Relaxed crystal structures

Hf3InH (Pm-3m), relaxed in PBE:
{"group": "Pm-3m", "cell": {"a": 4.449}, "sites": [["Hf", "3c", 0, 0.5, 0.5], ["In", "1a", 0, 0, 0], ["H", "1b", 0.5, 0.5, 0.5]]}

Hf3InB (Pm-3m), relaxed in PBE:
{"group": "Pm-3m", "cell": {"a": 4.605}, "sites": [["Hf", "3c", 0, 0.5, 0.5], ["In", "1a", 0, 0, 0], ["B", "1b", 0.5, 0.5, 0.5]]}
